Relaxed structures from a DFT study of B on C's site at the Si core of the basal 30° Shockley partial in SiC (P63mc)

They can include metastable forms and reference structures, such as a clean host or a free molecule. Learned potentials proposed many of the starting structures, and made any amorphous part.

The defect in the dipole's cell (BC447Si448, net moment 1 μB), relaxed in r2SCAN:
896
Lattice="19.1785 -20.1684 -0.681 18.2296 20.1684 0.7312 0 0 12.3107" pbc="T T T"
Si 11.869 0.265 0.047
Si 17.144 0.311 0.033
Si 20.814 -2.201 0.135
C 15.394 -0.33 0.088
Si 27.532 0.546 0.058
C 17.274 -17.955 0.192
Si 20.837 -17.332 0.194
C 20.889 -15.442 0.248
C 20.894 -5.354 0.241
Si 19.103 -4.729 0.229
C 19.049 -2.834 0.16
C 24.422 -2.806 0.186
Si 15.49 -2.219 0.194
Si 26.199 -2.143 0.191
C 15.556 -15.43 0.288
Si 19.116 -14.808 0.26
C 19.142 -12.912 0.291
C 24.502 -12.927 0.312
Si 15.587 -12.285 0.327
Si 20.926 -12.289 0.291
C 15.593 -10.401 0.326
C 20.932 -10.398 0.302
Si 17.37 -9.771 0.302
Si 22.713 -9.764 0.321
C 17.361 -7.878 0.284
C 22.705 -7.863 0.315
Si 15.582 -7.26 0.299
Si 20.917 -7.245 0.282
C 15.561 -5.375 0.272
Si 13.781 -4.755 0.313
Si 24.466 -4.7 0.276
C 13.741 -2.862 0.277
Si 10.249 -2.318 0.337
C 13.808 -12.899 0.368
C 10.257 -10.39 0.43
C 26.287 -10.405 0.381
Si 12.037 -9.773 0.378
Si 28.07 -9.77 0.447
C 12.033 -7.891 0.358
Si 10.252 -7.285 0.419
Si 26.281 -7.216 0.389
C 10.249 -5.413 0.422
C 26.273 -5.307 0.356
C 28.065 -7.857 0.471
Si 8.479 -4.785 0.496
Si 29.887 -4.695 0.527
C 8.486 -2.907 0.535
C 31.667 -5.344 0.587
C 29.931 -2.782 0.583
Si 4.998 -2.222 0.649
Si 8.667 0.247 0.591
C 3.22 -2.845 0.664
Si 31.744 -2.175 0.677
C 5.075 -0.328 0.747
C 31.885 -0.281 0.84
Si 3.327 0.312 0.775
Si 35.427 0.323 0.836
Si 30.155 0.418 0.945
C 3.427 2.203 0.872
Si 7.051 2.787 0.937
C 8.848 2.114 0.988
C 30.217 2.29 1.049
Si 33.745 2.85 0.964
C 7.091 4.685 0.994
Si 5.304 5.338 0.963
Si 7.112 7.859 1.038
Si 10.699 5.296 1.121
Si 32.022 5.381 1.075
C 10.69 7.211 1.122
Si 28.481 2.984 1.164
C 28.491 4.836 1.174
Si 26.71 5.423 1.249
C 26.708 7.3 1.237
Si 12.473 7.853 1.204
Si 28.488 7.906 1.177
C 12.464 9.754 1.213
Si 24.926 10.399 1.23
C 24.928 12.28 1.224
Si 12.469 12.925 1.242
C 24.995 2.25 1.33
C 12.498 4.684 1.258
C 23.182 4.752 1.328
Si 16.078 5.35 1.328
Si 21.404 5.372 1.346
C 16.053 7.246 1.283
C 21.384 7.264 1.312
Si 17.828 7.876 1.305
Si 23.154 7.897 1.288
C 17.818 9.766 1.292
C 23.149 9.776 1.268
Si 14.248 10.391 1.259
Si 19.597 10.399 1.293
C 14.251 12.293 1.278
C 19.603 12.293 1.299
Si 17.827 12.916 1.306
Si 23.158 12.908 1.27
C 17.852 14.805 1.336
C 23.174 14.791 1.3
Si 16.08 15.44 1.334
Si 21.41 15.431 1.335
C 14.341 2.19 1.424
C 19.706 2.215 1.432
Si 12.524 2.786 1.354
Si 17.918 2.837 1.43
Si 23.221 2.864 1.38
C 17.866 4.726 1.36
C 16.132 17.336 1.395
Si 17.923 17.965 1.414
C 23.327 -0.3 1.54
Si 19.804 0.32 1.539
Si 25.055 0.348 1.458
C 18.007 19.86 1.493
C 18.057 -0.322 1.577
Si 14.452 0.298 1.602
C 19.934 -17.958 1.719
Si 18.171 -17.327 1.739
C 16.392 -2.846 1.733
C 21.723 -2.825 1.697
Si 18.148 -2.21 1.687
Si 23.494 -2.184 1.691
C 12.662 -0.351 1.695
C 18.218 -15.437 1.794
Si 16.45 -14.802 1.826
Si 21.794 -14.815 1.796
C 21.82 -12.916 1.827
Si 18.253 -12.288 1.835
Si 23.607 -12.294 1.849
C 18.26 -10.4 1.84
Si 20.039 -9.768 1.837
C 14.694 -7.879 1.848
C 20.03 -7.872 1.823
Si 18.247 -7.252 1.816
C 18.224 -5.365 1.78
C 23.577 -5.337 1.818
Si 16.44 -4.739 1.793
Si 21.778 -4.719 1.775
C 27.2 -2.715 1.81
Si 12.827 -2.234 1.808
C 16.473 -12.91 1.857
Si 12.926 -12.271 1.919
C 12.928 -10.395 1.909
C 23.609 -10.398 1.867
Si 14.703 -9.769 1.868
Si 25.393 -9.762 1.911
C 25.385 -7.851 1.917
Si 12.913 -7.265 1.885
Si 23.595 -7.232 1.859
C 12.893 -5.379 1.868
Si 11.113 -4.758 1.944
Si 27.186 -4.651 1.897
Si 9.364 -9.774 1.978
C 9.362 -7.898 1.964
Si 7.589 -7.276 2.023
Si 28.963 -7.222 2.025
C 7.597 -5.401 2.046
C 28.971 -5.312 2.039
C 11.066 -2.832 1.951
Si 5.838 -4.75 2.105
Si 7.665 -2.259 2.117
Si 29.045 -2.135 2.126
Si 32.578 -4.716 2.151
C 5.876 -2.856 2.162
C 32.627 -2.818 2.215
Si 2.348 -2.208 2.213
C 7.827 -0.367 2.195
Si 34.43 -2.198 2.26
C 2.422 -0.314 2.292
Si 0.671 0.32 2.314
Si 6.027 0.287 2.276
C 34.526 -0.302 2.363
Si 32.77 0.339 2.404
Si 27.617 0.559 2.391
C 6.127 2.174 2.443
Si 4.346 2.82 2.428
C 29.27 -0.268 2.472
C 32.851 2.228 2.501
C 4.396 4.713 2.486
Si 9.782 2.727 2.619
Si 31.104 2.885 2.584
C 9.792 4.645 2.624
C 31.132 4.767 2.626
Si 8.002 5.309 2.558
C 8.008 7.221 2.582
C 27.618 2.379 2.727
Si 29.373 5.426 2.705
C 29.378 7.301 2.71
Si 9.793 7.849 2.65
C 9.787 9.755 2.675
Si 11.569 10.393 2.742
Si 25.848 2.921 2.838
C 25.827 4.794 2.806
Si 13.396 5.329 2.799
C 13.376 7.231 2.759
C 24.043 7.283 2.825
Si 15.154 7.866 2.81
Si 20.494 7.884 2.848
Si 25.818 7.904 2.782
C 15.143 9.76 2.804
C 20.486 9.77 2.83
C 25.815 9.778 2.762
Si 16.925 10.395 2.828
Si 22.262 10.402 2.811
C 11.567 12.303 2.766
C 16.93 12.292 2.84
C 22.267 12.29 2.812
Si 15.151 12.918 2.827
Si 20.495 12.915 2.839
C 11.607 2.136 2.896
C 22.354 2.229 2.939
C 15.191 4.714 2.868
C 20.527 4.736 2.897
Si 18.745 5.361 2.892
Si 24.053 5.398 2.851
C 18.721 7.255 2.851
C 15.175 14.811 2.856
C 20.516 14.801 2.868
Si 18.749 15.436 2.885
C 18.795 17.33 2.942
C 26.04 -0.249 3.012
C 17.038 2.206 2.978
Si 15.239 2.824 2.951
Si 20.575 2.847 2.958
C 15.403 -0.334 3.133
C 20.692 -0.312 3.099
Si 17.148 0.311 3.091
Si 22.437 0.334 3.057
C 19.046 -2.834 3.241
Si 20.81 -2.2 3.215
C 17.275 -17.954 3.269
Si 20.839 -17.332 3.27
C 20.89 -15.442 3.325
Si 19.116 -14.808 3.337
C 15.562 -5.375 3.347
C 20.893 -5.355 3.321
Si 19.102 -4.729 3.309
C 13.742 -2.867 3.333
C 24.442 -2.789 3.262
Si 15.49 -2.222 3.259
Si 26.23 -2.119 3.281
Si 11.792 0.255 3.296
C 15.557 -15.429 3.366
C 13.809 -12.896 3.448
C 19.142 -12.912 3.369
C 24.5 -12.924 3.39
Si 15.588 -12.284 3.404
Si 20.927 -12.289 3.368
C 15.594 -10.401 3.401
C 20.932 -10.398 3.379
Si 17.37 -9.77 3.379
Si 22.713 -9.764 3.399
C 12.033 -7.891 3.435
C 17.362 -7.878 3.361
C 22.703 -7.864 3.393
Si 15.582 -7.26 3.377
Si 20.916 -7.245 3.361
C 26.28 -5.299 3.428
Si 13.782 -4.757 3.385
Si 24.475 -4.691 3.353
C 10.257 -10.388 3.509
C 26.288 -10.404 3.459
Si 12.037 -9.773 3.455
Si 28.07 -9.768 3.523
C 28.066 -7.854 3.546
Si 10.252 -7.286 3.487
Si 26.283 -7.212 3.463
C 10.247 -5.416 3.493
Si 8.476 -4.791 3.585
Si 29.89 -4.693 3.614
C 8.474 -2.917 3.646
Si 10.229 -2.317 3.598
C 31.669 -5.346 3.666
C 3.221 -2.844 3.735
C 29.932 -2.794 3.676
Si 5 -2.222 3.718
Si 31.746 -2.181 3.765
C 5.085 -0.327 3.79
Si 3.332 0.312 3.832
Si 8.594 0.262 3.841
C 31.864 -0.287 3.931
Si 35.429 0.324 3.913
C 3.43 2.202 3.946
Si 30.106 0.362 4.014
Si 7.037 2.802 4.022
Si 33.747 2.851 4.042
Si 5.301 5.343 4.041
C 8.813 2.138 4.085
C 30.21 2.25 4.119
C 7.083 4.695 4.074
Si 7.112 7.859 4.116
C 10.218 -0.507 4.16
Si 28.477 2.934 4.246
Si 10.7 5.297 4.195
Si 32.024 5.384 4.155
C 10.691 7.211 4.197
C 12.504 4.688 4.329
C 28.488 4.808 4.255
Si 26.713 5.417 4.327
C 26.71 7.296 4.315
Si 12.473 7.853 4.281
Si 28.488 7.909 4.257
C 12.464 9.754 4.29
C 23.15 9.777 4.345
Si 14.248 10.391 4.337
Si 24.927 10.4 4.308
C 24.929 12.282 4.301
Si 12.47 12.926 4.32
Si 23.158 12.909 4.346
C 24.996 2.261 4.402
Si 12.538 2.796 4.426
C 17.864 4.725 4.439
C 23.182 4.754 4.405
Si 16.076 5.348 4.406
Si 21.404 5.373 4.424
C 16.052 7.245 4.361
C 21.384 7.265 4.389
Si 17.828 7.876 4.382
Si 23.154 7.897 4.365
C 17.818 9.765 4.369
Si 19.596 10.399 4.37
C 14.251 12.292 4.356
C 19.603 12.292 4.377
Si 17.827 12.915 4.384
C 17.852 14.805 4.414
C 23.174 14.792 4.373
Si 16.08 15.439 4.411
Si 21.41 15.431 4.411
Si 25.105 0.369 4.515
C 14.357 2.191 4.496
C 19.702 2.215 4.512
Si 17.915 2.835 4.508
Si 23.223 2.866 4.455
C 16.133 17.335 4.471
Si 17.923 17.964 4.491
C 23.357 -0.29 4.596
Si 19.793 0.319 4.62
C 18.007 19.86 4.571
C 18.038 -0.32 4.659
Si 14.536 0.298 4.664
C 19.938 -17.959 4.796
Si 18.173 -17.327 4.816
C 16.381 -2.842 4.812
C 21.73 -2.821 4.771
Si 18.14 -2.209 4.766
Si 23.501 -2.175 4.763
C 12.847 -0.366 4.752
C 18.22 -15.438 4.871
Si 16.451 -14.802 4.904
Si 21.791 -14.811 4.875
C 16.473 -12.909 4.935
C 21.818 -12.914 4.905
Si 18.253 -12.288 4.913
Si 23.607 -12.294 4.927
C 18.26 -10.4 4.918
C 23.61 -10.397 4.945
Si 14.708 -9.775 4.946
Si 20.038 -9.768 4.915
C 14.705 -7.892 4.925
C 20.028 -7.872 4.901
Si 18.245 -7.252 4.894
Si 23.596 -7.232 4.934
C 12.927 -5.418 4.945
C 18.22 -5.364 4.859
C 23.579 -5.337 4.891
Si 16.435 -4.737 4.872
Si 21.781 -4.717 4.851
C 27.195 -2.731 4.893
Si 12.873 -2.261 4.882
Si 12.926 -12.27 4.996
C 12.929 -10.394 4.987
Si 25.393 -9.761 4.987
C 9.364 -7.89 5.043
C 25.387 -7.849 4.992
Si 12.93 -7.285 4.962
Si 11.153 -4.837 5.019
Si 27.186 -4.658 4.975
C 11.167 -3.008 5.021
Si 9.366 -9.77 5.057
Si 7.588 -7.278 5.103
Si 28.964 -7.225 5.104
C 7.589 -5.405 5.126
C 28.971 -5.321 5.117
Si 5.828 -4.756 5.183
Si 32.582 -4.722 5.228
C 5.843 -2.87 5.242
Si 7.602 -2.251 5.199
Si 29.021 -2.145 5.21
C 32.638 -2.827 5.292
Si 2.356 -2.209 5.291
Si 34.435 -2.2 5.336
C 7.615 -0.358 5.295
C 2.442 -0.313 5.367
C 34.534 -0.305 5.436
Si 0.681 0.318 5.39
Si 5.93 0.303 5.367
C 29.163 -0.26 5.517
Si 32.781 0.334 5.466
C 6.102 2.188 5.524
Si 4.335 2.832 5.508
C 32.855 2.224 5.575
Si 31.103 2.869 5.647
C 4.389 4.72 5.564
Si 8.003 5.309 5.634
Si 9.8 2.74 5.686
C 9.798 4.652 5.701
C 31.131 4.757 5.698
C 8.009 7.221 5.66
Si 9.793 7.848 5.727
C 27.593 2.372 5.793
Si 29.375 5.423 5.773
C 13.374 7.229 5.837
C 29.379 7.299 5.784
C 9.787 9.754 5.752
C 25.816 9.779 5.839
Si 11.569 10.392 5.819
C 11.568 12.3 5.843
C 10.244 -0.515 5.899
Si 25.838 2.928 5.911
C 15.19 4.713 5.949
C 25.823 4.797 5.885
Si 13.394 5.326 5.88
Si 24.052 5.4 5.928
C 18.722 7.255 5.928
C 24.043 7.284 5.902
Si 15.154 7.865 5.887
Si 20.494 7.884 5.926
Si 25.818 7.904 5.859
C 15.143 9.759 5.882
C 20.486 9.77 5.908
Si 16.925 10.394 5.905
Si 22.263 10.402 5.889
C 16.931 12.291 5.918
C 22.268 12.292 5.889
Si 15.152 12.915 5.904
Si 20.496 12.915 5.916
C 15.178 14.807 5.934
C 20.518 14.802 5.946
C 11.638 2.154 5.956
C 22.359 2.229 6.015
Si 15.235 2.823 6.032
Si 20.578 2.847 6.035
C 20.529 4.736 5.974
Si 18.747 5.361 5.969
Si 18.75 15.436 5.962
C 18.799 17.331 6.019
C 25.947 -0.285 6.058
Si 22.454 0.334 6.122
C 17.035 2.206 6.06
C 15.394 -0.33 6.244
C 20.704 -0.312 6.171
Si 11.869 0.265 6.203
Si 17.143 0.311 6.189
Si 27.591 0.552 6.156
C 17.276 -17.955 6.345
Si 20.838 -17.332 6.349
C 19.049 -2.834 6.315
C 24.428 -2.802 6.34
Si 15.49 -2.219 6.35
Si 20.814 -2.2 6.29
C 15.557 -15.431 6.443
C 20.89 -15.442 6.404
Si 19.116 -14.808 6.415
C 19.142 -12.912 6.446
Si 20.926 -12.29 6.446
C 17.361 -7.878 6.44
Si 20.917 -7.245 6.438
C 15.561 -5.375 6.428
C 20.894 -5.354 6.396
Si 19.103 -4.729 6.385
Si 24.47 -4.698 6.43
C 13.741 -2.862 6.432
Si 26.206 -2.14 6.351
C 13.808 -12.9 6.524
C 24.502 -12.928 6.468
Si 15.587 -12.286 6.483
C 15.593 -10.402 6.482
C 20.932 -10.398 6.457
C 26.287 -10.406 6.535
Si 12.036 -9.773 6.534
Si 17.369 -9.771 6.458
Si 22.713 -9.764 6.476
C 12.033 -7.891 6.513
C 22.704 -7.863 6.469
Si 15.582 -7.26 6.455
Si 26.282 -7.215 6.541
C 26.277 -5.303 6.506
Si 13.781 -4.755 6.468
Si 10.249 -2.318 6.493
C 10.257 -10.391 6.586
Si 28.07 -9.771 6.601
C 28.064 -7.859 6.623
Si 10.252 -7.285 6.575
C 10.249 -5.413 6.578
C 31.673 -5.352 6.743
Si 8.478 -4.785 6.652
Si 29.894 -4.703 6.685
C 8.486 -2.906 6.691
C 29.941 -2.805 6.739
Si 8.667 0.247 6.746
C 3.22 -2.845 6.819
Si 4.998 -2.222 6.804
Si 31.756 -2.193 6.835
C 5.075 -0.328 6.903
Si 3.327 0.312 6.931
C 31.89 -0.297 6.985
Si 35.432 0.322 6.986
C 3.428 2.203 7.027
Si 30.153 0.345 7.057
C 8.848 2.114 7.144
Si 7.051 2.787 7.092
Si 33.747 2.849 7.116
C 7.091 4.684 7.15
Si 5.304 5.337 7.118
C 30.209 2.243 7.186
Si 32.022 5.379 7.229
Si 7.112 7.859 7.193
Si 28.484 2.968 7.311
C 28.493 4.825 7.328
Si 10.698 5.296 7.276
C 10.69 7.211 7.277
Si 28.489 7.904 7.334
C 12.498 4.684 7.413
Si 26.712 5.419 7.404
C 16.053 7.246 7.438
C 26.71 7.296 7.392
Si 12.473 7.852 7.359
Si 23.155 7.896 7.443
C 12.465 9.753 7.367
C 17.818 9.765 7.447
C 23.15 9.776 7.423
Si 14.249 10.389 7.414
Si 19.597 10.399 7.448
Si 24.926 10.399 7.386
C 14.253 12.29 7.433
C 24.928 12.28 7.38
Si 12.472 12.922 7.397
Si 23.158 12.908 7.426
C 25 2.25 7.482
Si 12.524 2.786 7.51
Si 23.225 2.863 7.535
C 17.866 4.726 7.516
C 23.184 4.752 7.483
Si 16.078 5.35 7.484
Si 21.405 5.372 7.502
C 21.385 7.264 7.467
Si 17.828 7.876 7.46
C 19.603 12.292 7.454
Si 17.828 12.915 7.461
C 17.853 14.804 7.491
C 23.174 14.791 7.456
Si 16.082 15.438 7.488
Si 21.41 15.431 7.491
C 16.135 17.333 7.548
Si 25.075 0.349 7.605
C 14.341 2.19 7.579
C 19.706 2.215 7.588
Si 17.918 2.837 7.585
Si 17.925 17.964 7.568
C 18.011 19.859 7.645
C 18.057 -0.322 7.732
C 23.342 -0.299 7.688
Si 19.804 0.32 7.694
Si 18.148 -2.21 7.842
Si 23.496 -2.184 7.844
Si 14.451 0.298 7.757
C 19.935 -17.959 7.874
Si 18.171 -17.327 7.893
C 18.219 -15.438 7.949
C 18.224 -5.365 7.936
Si 16.44 -4.739 7.949
Si 21.779 -4.719 7.929
C 16.392 -2.846 7.888
C 21.725 -2.824 7.85
C 12.662 -0.351 7.85
Si 16.45 -14.803 7.981
Si 21.794 -14.815 7.952
C 16.473 -12.911 8.012
C 21.819 -12.917 7.983
Si 18.253 -12.289 7.99
Si 23.607 -12.295 8.004
C 18.26 -10.401 7.995
C 23.609 -10.398 8.022
Si 14.702 -9.77 8.024
Si 20.039 -9.768 7.993
C 14.694 -7.88 8.003
C 20.029 -7.872 7.979
Si 12.913 -7.265 8.04
Si 18.247 -7.252 7.972
Si 23.595 -7.233 8.012
C 12.893 -5.379 8.024
C 23.577 -5.338 7.97
C 27.204 -2.727 7.965
Si 12.827 -2.234 7.964
Si 12.925 -12.274 8.073
C 12.928 -10.397 8.064
Si 9.364 -9.775 8.133
Si 25.392 -9.764 8.064
C 9.362 -7.899 8.119
C 25.385 -7.854 8.068
Si 11.113 -4.758 8.1
Si 27.187 -4.662 8.051
C 11.066 -2.832 8.107
Si 7.589 -7.276 8.179
Si 28.963 -7.231 8.179
C 7.597 -5.401 8.201
C 28.971 -5.329 8.19
Si 5.838 -4.75 8.26
Si 32.582 -4.726 8.306
C 5.876 -2.856 8.318
Si 7.665 -2.259 8.272
Si 29.054 -2.169 8.276
C 32.636 -2.829 8.371
Si 2.349 -2.209 8.369
Si 34.436 -2.202 8.414
C 7.827 -0.367 8.35
C 2.423 -0.314 8.447
Si 6.027 0.287 8.431
C 34.54 -0.306 8.51
Si 0.671 0.319 8.469
Si 32.789 0.33 8.541
Si 27.646 0.54 8.52
C 29.29 -0.302 8.595
C 6.127 2.174 8.599
C 32.855 2.221 8.649
Si 4.346 2.82 8.584
C 4.396 4.713 8.641
Si 31.103 2.864 8.722
Si 8.001 5.309 8.713
C 8.008 7.22 8.738
Si 9.782 2.727 8.774
C 9.792 4.645 8.779
C 31.131 4.753 8.774
Si 9.793 7.848 8.805
C 9.787 9.753 8.83
C 27.625 2.36 8.876
Si 29.372 5.415 8.859
C 13.376 7.231 8.914
C 29.378 7.294 8.865
Si 25.819 7.902 8.937
C 25.816 9.776 8.917
Si 11.569 10.39 8.897
C 11.569 12.298 8.921
Si 25.856 2.913 8.992
C 15.191 4.714 9.023
C 25.83 4.787 8.961
Si 13.396 5.329 8.954
Si 18.746 5.36 9.047
Si 24.057 5.394 9.006
C 18.721 7.255 9.006
C 24.044 7.28 8.98
Si 15.155 7.865 8.965
Si 20.494 7.884 9.003
C 15.144 9.758 8.96
C 20.486 9.77 8.986
Si 16.926 10.394 8.983
Si 22.262 10.402 8.966
C 16.932 12.291 8.995
C 22.267 12.29 8.967
Si 15.153 12.914 8.982
Si 20.495 12.914 8.994
C 15.179 14.806 9.012
C 20.516 14.801 9.024
Si 18.749 15.436 9.04
C 11.607 2.136 9.052
C 17.037 2.206 9.133
C 22.357 2.228 9.093
Si 15.239 2.824 9.107
Si 20.577 2.847 9.113
C 20.528 4.735 9.052
C 18.796 17.33 9.097
C 26.058 -0.255 9.159
Si 17.148 0.31 9.246
Si 22.443 0.333 9.207
C 15.403 -0.334 9.288
C 20.696 -0.312 9.251
C 17.275 -17.955 9.423
Si 20.839 -17.333 9.425
C 19.047 -2.834 9.395
C 24.439 -2.793 9.413
Si 15.49 -2.222 9.415
Si 20.811 -2.2 9.369
Si 26.226 -2.13 9.43
C 15.557 -15.431 9.519
C 20.89 -15.442 9.481
Si 19.116 -14.808 9.493
C 19.142 -12.913 9.524
C 24.5 -12.925 9.545
Si 20.926 -12.29 9.523
C 20.932 -10.399 9.534
Si 17.37 -9.771 9.535
C 17.362 -7.879 9.516
C 22.704 -7.865 9.547
Si 15.582 -7.26 9.532
Si 20.917 -7.245 9.516
C 15.562 -5.375 9.502
C 20.893 -5.355 9.475
Si 13.782 -4.757 9.54
Si 19.102 -4.729 9.464
Si 24.473 -4.695 9.505
C 13.742 -2.867 9.489
Si 11.792 0.255 9.451
C 13.809 -12.9 9.6
Si 15.587 -12.286 9.558
C 15.593 -10.402 9.556
C 26.287 -10.406 9.614
Si 12.037 -9.774 9.61
Si 22.713 -9.765 9.554
C 12.033 -7.892 9.59
Si 10.252 -7.287 9.643
Si 26.281 -7.22 9.615
C 10.247 -5.416 9.648
C 26.275 -5.314 9.577
C 10.257 -10.389 9.664
Si 28.07 -9.771 9.679
C 28.065 -7.86 9.701
Si 8.476 -4.791 9.74
C 31.674 -5.357 9.821
Si 29.893 -4.72 9.758
C 8.474 -2.917 9.801
C 29.939 -2.837 9.811
Si 10.229 -2.317 9.753
C 3.22 -2.844 9.891
Si 5 -2.222 9.874
Si 31.752 -2.196 9.916
C 5.084 -0.327 9.946
Si 3.331 0.312 9.988
Si 8.594 0.262 9.996
C 31.911 -0.302 10.065
Si 30.178 0.339 10.126
Si 35.43 0.322 10.067
C 3.43 2.202 10.102
C 8.813 2.138 10.24
Si 7.037 2.802 10.177
Si 33.746 2.849 10.194
C 7.083 4.695 10.229
Si 5.301 5.343 10.197
C 10.218 -0.507 10.315
C 30.222 2.243 10.267
Si 32.023 5.379 10.306
Si 7.111 7.859 10.271
Si 28.481 2.91 10.402
C 28.49 4.793 10.411
Si 10.7 5.296 10.35
C 10.691 7.211 10.353
Si 12.473 7.852 10.436
Si 28.488 7.906 10.411
C 12.465 9.752 10.446
C 12.504 4.688 10.484
Si 26.716 5.41 10.482
C 16.052 7.245 10.516
C 21.384 7.264 10.544
C 26.711 7.292 10.47
Si 17.828 7.876 10.538
Si 23.155 7.896 10.52
C 17.818 9.765 10.525
C 23.15 9.776 10.5
Si 14.249 10.388 10.492
Si 19.597 10.399 10.526
Si 24.927 10.399 10.462
C 14.254 12.289 10.511
C 19.603 12.292 10.532
C 24.929 12.281 10.456
Si 12.473 12.919 10.475
Si 17.827 12.915 10.54
Si 23.158 12.909 10.501
C 23.174 14.792 10.528
C 25 2.258 10.557
Si 12.538 2.796 10.581
Si 23.225 2.864 10.609
C 17.864 4.725 10.594
C 23.183 4.752 10.56
Si 16.076 5.348 10.562
Si 21.405 5.372 10.579
C 17.852 14.805 10.57
Si 16.081 15.438 10.567
Si 21.41 15.431 10.566
C 16.134 17.334 10.628
Si 17.924 17.964 10.647
C 23.357 -0.292 10.746
Si 25.108 0.365 10.665
C 14.357 2.191 10.651
C 19.703 2.215 10.666
Si 17.915 2.835 10.663
C 18.008 19.859 10.727
C 18.039 -0.32 10.813
Si 14.536 0.297 10.819
Si 19.795 0.319 10.773
C 21.729 -2.822 10.926
Si 18.141 -2.209 10.921
Si 23.501 -2.178 10.917
C 12.847 -0.366 10.907
C 19.937 -17.96 10.952
Si 18.171 -17.328 10.971
C 18.218 -15.438 11.027
Si 21.791 -14.811 11.03
Si 18.245 -7.252 11.049
C 18.22 -5.364 11.014
C 23.579 -5.339 11.046
Si 16.435 -4.737 11.027
Si 21.781 -4.718 11.006
C 16.381 -2.842 10.967
C 27.16 -2.771 11.034
Si 12.873 -2.261 11.037
Si 16.449 -14.803 11.059
C 16.472 -12.91 11.09
C 21.818 -12.914 11.061
Si 12.925 -12.272 11.15
Si 18.253 -12.289 11.068
Si 23.606 -12.295 11.083
C 12.929 -10.395 11.142
C 18.259 -10.401 11.073
C 23.609 -10.398 11.1
Si 14.708 -9.776 11.101
Si 20.038 -9.768 11.07
Si 25.393 -9.762 11.143
C 14.705 -7.892 11.081
C 20.028 -7.872 11.056
C 25.386 -7.851 11.148
Si 12.93 -7.285 11.118
Si 23.596 -7.233 11.089
C 12.927 -5.418 11.101
Si 27.169 -4.679 11.126
Si 9.366 -9.771 11.211
C 9.364 -7.891 11.197
Si 11.153 -4.838 11.174
C 11.167 -3.008 11.176
Si 7.588 -7.278 11.258
Si 28.962 -7.229 11.259
C 7.589 -5.405 11.281
C 28.966 -5.325 11.271
Si 5.828 -4.756 11.338
Si 28.977 -2.208 11.297
Si 32.581 -4.722 11.384
C 5.843 -2.87 11.397
Si 7.602 -2.251 11.354
Si 2.355 -2.209 11.447
C 32.635 -2.824 11.451
Si 34.434 -2.199 11.493
C 7.615 -0.358 11.45
C 2.441 -0.313 11.523
Si 0.679 0.318 11.547
Si 5.93 0.303 11.523
C 34.536 -0.304 11.594
Si 32.785 0.335 11.625
B 29.134 -0.281 11.665
C 6.102 2.188 11.679
C 32.856 2.225 11.73
Si 4.335 2.832 11.664
C 4.389 4.72 11.72
Si 9.8 2.74 11.842
Si 31.106 2.874 11.801
Si 8.003 5.31 11.79
C 8.008 7.221 11.816
C 9.798 4.652 11.856
C 31.132 4.76 11.851
Si 29.374 5.422 11.926
C 29.379 7.298 11.938
Si 9.793 7.848 11.883
C 9.787 9.754 11.909
C 27.593 2.373 11.963
C 25.823 4.797 12.041
Si 13.394 5.326 12.035
C 13.374 7.229 11.993
Si 15.154 7.865 12.043
Si 25.818 7.904 12.013
C 15.143 9.759 12.038
C 25.816 9.779 11.994
Si 11.569 10.391 11.975
Si 22.263 10.402 12.044
C 11.568 12.299 11.999
C 22.268 12.292 12.045
C 10.245 -0.515 12.055
C 11.638 2.154 12.111
Si 25.835 2.926 12.07
C 15.19 4.713 12.104
C 20.529 4.735 12.129
Si 18.747 5.36 12.124
Si 24.051 5.399 12.083
C 18.722 7.255 12.084
C 24.043 7.284 12.058
Si 20.494 7.884 12.081
C 20.486 9.77 12.063
Si 16.925 10.394 12.061
C 16.931 12.291 12.073
Si 15.152 12.916 12.06
Si 20.496 12.915 12.072
C 15.177 14.808 12.09
C 20.518 14.802 12.101
Si 18.75 15.437 12.118
C 25.902 -0.294 12.227
C 17.035 2.206 12.215
C 22.36 2.228 12.17
Si 15.236 2.823 12.187
Si 20.578 2.846 12.189
C 18.799 17.331 12.176
C 20.704 -0.312 12.324
Si 22.454 0.333 12.276
